Relaxed structures: Im-3m Na(111) on I41/amd LuVO4(110)

1 cell of Na(111) on 1 of LuVO4(110), with [1-10] along [1-1-1]; the film is strained by +4.7% and −4.2% in the plane and +0.1% along its normal. The learned potential PET-MAD placed the film on the substrate, for up to three pairs of terminations. DFT then relaxed up to 6 Å on each side of the interface, with the rest of the substrate held and the rest of the film rigid, and the same atoms of each slab alone.

The interface (8 Lu, 10 Na, 32 O and 8 V atoms), relaxed in r2SCAN+rVV10:
58
Lattice="5.8062 0 0 -2.5015 5.2397 0 0 0 44.8" pbc="T T F"
O 4.494 1.158 6.882
O -1.18 4.079 6.878
V -1.25 2.621 7.735
Lu 2.902 0.001 7.992
O 3.132 2.278 8.7
O 0.166 2.966 8.709
O 1.381 0.42 9.453
O 1.921 4.825 9.459
Lu 1.653 2.621 10.307
V 0.002 0 10.364
O -0.198 1.403 11.287
O 3.509 3.83 11.279
O 2.701 1.407 11.9
O 0.605 3.83 11.905
V 2.903 0 12.834
Lu -1.251 2.62 12.834
O 4.271 0.432 13.76
O -0.966 4.808 13.76
O 0.285 2.188 14.364
O 3.02 3.052 14.364
Lu 0 0 15.29
V 1.652 2.62 15.29
O 1.852 1.2 16.216
O 1.453 4.04 16.216
O 4.755 1.2 16.819
O -1.45 4.04 16.819
Lu 2.903 0 17.745
V -1.251 2.62 17.745
O 3.188 2.188 18.671
O 0.117 3.052 18.671
O 1.368 0.432 19.275
O 1.937 4.808 19.275
V 0 0 20.201
Lu 1.652 2.62 20.201
O -0.187 1.411 21.148
O 3.498 3.821 21.134
O 2.714 1.417 21.723
O 0.604 3.801 21.758
V 2.896 0 22.635
Lu 4.555 2.621 22.658
O 4.254 0.468 23.597
O -0.987 4.792 23.571
O 3.01 3.022 24.207
O 0.213 2.248 24.328
Lu 5.792 0.006 24.933
V 1.668 2.596 25.217
O 1.64 1.115 26.142
O 1.863 4.031 26.25
Na 0.119 4.82 27.399
Na 2.587 2.872 28.201
Na -0.334 1.09 29.642
Na -0.054 4.486 30.899
Na 2.775 2.69 31.974
Na -0.193 0.898 33.33
Na 0.117 4.367 34.572
Na 2.918 2.604 35.878
Na -0.073 0.833 36.866
Na 0.292 4.266 38.038

The slab of I41/amd LuVO4(110) alone (8 Lu, 32 O and 8 V atoms), relaxed in r2SCAN+rVV10:
48
Lattice="5.8062 0 0 -2.5015 5.2397 0 0 0 33.6" pbc="T T F"
O 4.494 1.158 7.166
O -1.18 4.079 7.162
V -1.25 2.621 8.019
Lu 2.902 0.001 8.276
O 3.132 2.278 8.984
O 0.166 2.966 8.993
O 1.381 0.42 9.737
O 1.921 4.825 9.743
V 0.002 0 10.648
Lu 1.653 2.621 10.591
O -0.198 1.403 11.571
O 3.509 3.83 11.563
O 2.701 1.407 12.184
O 0.605 3.83 12.189
V 2.903 0 13.118
Lu -1.251 2.62 13.118
O 4.271 0.432 14.044
O -0.966 4.808 14.044
O 0.285 2.188 14.648
O 3.02 3.052 14.648
Lu 0 0 15.574
V 1.652 2.62 15.574
O 1.852 1.2 16.5
O 1.453 4.04 16.5
O 4.755 1.2 17.103
O -1.45 4.04 17.103
Lu 2.903 0 18.029
V -1.251 2.62 18.029
O 3.188 2.188 18.955
O 0.117 3.052 18.955
O 1.368 0.432 19.559
O 1.937 4.808 19.559
V 0 0 20.485
Lu 1.652 2.62 20.485
O -0.188 1.418 21.412
O 3.493 3.821 21.412
O 2.708 1.407 22.004
O 0.597 3.833 22.004
V 2.903 0 22.926
Lu -1.251 2.62 22.97
O 4.29 0.432 23.829
O -0.986 4.808 23.828
O 0.235 2.271 24.541
O 3.07 2.969 24.542
Lu 3.304 5.238 25.271
V 1.652 2.619 25.509
O 1.581 1.154 26.361
O 1.722 4.084 26.361

The strained slab of Im-3m Na(111) alone (10 Na atoms), relaxed in r2SCAN+rVV10:
10
Lattice="5.8062 0 0 -2.5015 5.2397 0 0 0 24" pbc="T T F"
Na -0.225 4.618 6.636
Na 2.618 2.828 7.938
Na -0.373 1.05 8.843
Na -0.048 4.502 10.154
Na 2.784 2.704 11.477
Na -0.204 0.921 12.575
Na 0.105 4.39 13.816
Na 2.907 2.627 15.123
Na -0.085 0.856 16.111
Na 0.28 4.289 17.282
